Relaxed structures from a DFT study of the aqueous equilibrium [TaO(OH)3(H2O)2] + C3H6O3 ⇌ [Ta(C3H4O3)(OH)3(H2O)] + 2 H2O; ligand, in any protonation state: L-lactate

They can include metastable forms and fragments. Learned potentials proposed many of the starting structures.

A dissolved species (3 C, 9 H, 7 O and 1 Ta atoms, singlet), relaxed in B3LYP-D4 in a continuum of water:
20
pbc="F F F"
Ta -0.109 -1.328 0.734
O 0.707 0.437 0.711
C 0.046 1.633 0.351
C 0.728 2.326 -0.824
C -1.414 1.269 0.048
O -2.255 2.11 -0.261
O -1.662 -0.006 0.159
H 0.034 2.31 1.224
H 0.724 1.679 -1.715
H 1.769 2.564 -0.561
H 0.206 3.264 -1.065
O 1.53 -2.347 0.748
O -0.484 -1.448 2.61
O 0.283 -1.222 -1.529
O -1.384 -2.677 0.195
H 2.174 -2.444 0.031
H -0.106 -0.845 3.269
H 1.014 -0.648 -1.815
H 0.399 -2.067 -1.995
H -2.199 -2.562 -0.313

A dissolved species (3 C, 11 H, 8 O and 1 Ta atoms, singlet), relaxed in B3LYP-D4 in a continuum of water:
23
pbc="F F F"
Ta -0.122 0.913 -1.844
O -0.037 -1.714 3.137
C 0.423 -0.628 2.349
C 1.94 -0.726 2.227
C -0.258 -0.594 0.979
O 0.139 0.342 0.195
O -1.149 -1.415 0.69
H 0.16 0.333 2.831
H 2.338 0.14 1.682
H 2.389 -0.743 3.231
H 2.227 -1.646 1.693
O -1.398 2.184 -1.115
O -0.592 1.269 -3.677
O -1.878 -0.496 -1.639
O 1.452 2.007 -1.756
O 0.726 -0.782 -2.243
H -1.007 -1.716 3.14
H -2.158 2.016 -0.54
H -2.746 -0.062 -1.591
H 0.462 -1.681 -2
H 2.081 2.048 -1.02
H -1.754 -0.983 -0.766
H -1.238 1.933 -3.962

A dissolved species (3 C, 9 H, 7 O and 1 Ta atoms, singlet), relaxed in B3LYP-D4 in a continuum of water:
20
pbc="F F F"
Ta -1.916 0.116 0.302
O 0.325 -0.254 0.881
C 1.345 0.563 0.287
C 2.261 -0.245 -0.624
C 0.615 1.671 -0.473
O 1.24 2.598 -0.976
O -0.681 1.551 -0.553
H 1.927 1.043 1.091
H 1.692 -0.693 -1.452
H 3.044 0.407 -1.036
H 2.745 -1.045 -0.044
O -3.459 0.522 -0.454
O -2.21 -1.697 0.946
O -1.2 -0.993 -1.552
O -2.113 1.107 1.963
H 0.693 -1.049 1.299
H -1.494 -2.229 1.325
H -0.583 -0.542 -2.153
H -0.828 -1.877 -1.398
H -1.403 1.045 2.622

A dissolved species (3 C, 9 H, 7 O and 1 Ta atoms, singlet), relaxed in B3LYP-D4 in a continuum of water:
20
pbc="F F F"
Ta 0.744 1.216 0.357
O 0.899 -0.503 -0.54
C -0.098 -1.089 -1.351
C -0.539 -2.448 -0.817
C -1.259 -0.088 -1.434
O -1.061 0.992 -0.731
O -2.265 -0.297 -2.108
H 0.3 -1.206 -2.375
H -1.299 -2.887 -1.479
H 0.324 -3.129 -0.778
H -0.962 -2.351 0.195
O 2.16 0.96 1.644
O -0.5 0.017 1.874
O -0.206 2.696 1.157
O 1.756 2.216 -0.928
H 2.156 0.38 2.42
H -0.522 0.356 2.784
H -0.303 -0.933 1.94
H -1.146 2.914 1.082
H 1.82 3.184 -0.913

A dissolved species with 12 outer waters (3 C, 33 H, 19 O and 1 Ta atoms, singlet), relaxed in B3LYP-D4 in a continuum of water:
56
pbc="F F F"
Ta -0.312 0.653 -0.544
O 0.263 -0.926 -1.588
C -0.584 -1.684 -2.426
C -0.744 -3.121 -1.932
C -1.926 -0.95 -2.491
O -1.994 0.082 -1.71
O -2.85 -1.316 -3.222
H -0.167 -1.691 -3.449
H -1.388 -3.687 -2.62
H 0.24 -3.61 -1.894
H -1.19 -3.138 -0.927
O 1.233 0.724 0.667
O -0.971 -0.932 0.919
O -1.651 1.714 0.352
O 0.4 2.011 -1.636
H 1.353 0.184 1.488
H -1.085 -0.571 1.841
H -0.305 -1.68 1.005
H -2.61 1.464 0.467
H 1.354 2.25 -1.873
O 1.549 -0.647 3.016
H 2.22 -0.342 3.645
H 0.673 -0.392 3.391
O 0.944 -2.744 1.313
H 1.307 -2.19 2.036
H 1.586 -2.616 0.574
O -4.207 0.945 0.643
H -4.104 -0.039 0.609
H -4.546 1.134 1.532
O 1.799 3.14 1.851
H 1.649 2.281 1.385
H 2.478 2.949 2.516
O 2.593 -2.177 -0.873
H 3.182 -1.417 -0.688
H 1.786 -1.742 -1.234
O -0.88 2.759 2.786
H -1.197 2.506 1.887
H 0.062 2.987 2.632
O -1.019 0.127 3.409
H -1.672 -0.072 4.096
H -0.998 1.116 3.307
O 3.712 0.439 -0.483
H 2.858 0.579 -0.004
H 4.405 0.63 0.167
O 2.904 2.626 -2.056
H 2.982 3.387 -1.428
H 3.334 1.877 -1.586
O 2.972 4.631 -0.164
H 2.378 5.364 -0.386
H 2.53 4.161 0.585
O -3.612 -1.729 0.417
H -2.654 -1.572 0.569
H -3.894 -2.297 1.15
O -2.467 -3.108 -5.312
H -3.119 -3.815 -5.191
H -2.597 -2.515 -4.537

A dissolved species with 12 outer waters (3 C, 33 H, 19 O and 1 Ta atoms, singlet), relaxed in B3LYP-D4 in a continuum of water:
56
pbc="F F F"
Ta 0.978 -0.561 0.128
O 1.858 -2.177 -0.485
C 1.423 -3.014 -1.54
C 1.203 -4.45 -1.077
C 0.145 -2.382 -2.108
O -0.221 -1.309 -1.494
O -0.467 -2.862 -3.071
H 2.18 -2.995 -2.344
H 0.913 -5.079 -1.931
H 2.134 -4.85 -0.65
H 0.412 -4.498 -0.314
O 1.908 -0.195 1.785
O -0.316 -1.896 1.352
O -0.525 0.641 0.235
O 2.036 0.606 -0.998
H 1.523 0.36 2.512
H -0.76 -1.407 2.103
H 0.154 -2.676 1.769
H -1.217 0.752 -0.478
H 1.89 1.591 -0.978
O 1.509 3.251 -0.876
H 2.15 3.857 -1.276
H 0.663 3.371 -1.387
O 1.029 -3.898 2.496
H 1.871 -3.418 2.705
H 0.652 -4.138 3.356
O -0.13 3.014 1.458
H -0.338 2.14 1.035
H 0.597 3.34 0.89
O 3.256 -2.36 2.83
H 2.834 -1.532 2.496
H 3.512 -2.165 3.744
O -2.255 4.274 0.247
H -1.524 3.898 0.799
H -2.451 5.148 0.619
O 0.626 1.41 3.546
H 0.411 2.151 2.927
H 1.003 1.811 4.343
O -2.24 1.073 -1.748
H -2.456 0.315 -2.341
H -3.08 1.446 -1.392
O -1.402 -0.467 3.335
H -1.522 -0.955 4.164
H -0.715 0.213 3.53
O -2.63 -1.064 -3.502
H -1.908 -1.72 -3.363
H -3.45 -1.566 -3.38
O -0.899 3.498 -2.1
H -1.3 2.6 -2.129
H -1.396 3.939 -1.379
O -4.226 2.448 -0.439
H -4.88 2.91 -0.985
H -3.592 3.149 -0.154
O 2.109 -0.119 -3.682
H 2.82 0.409 -4.074
H 2.103 0.14 -2.732
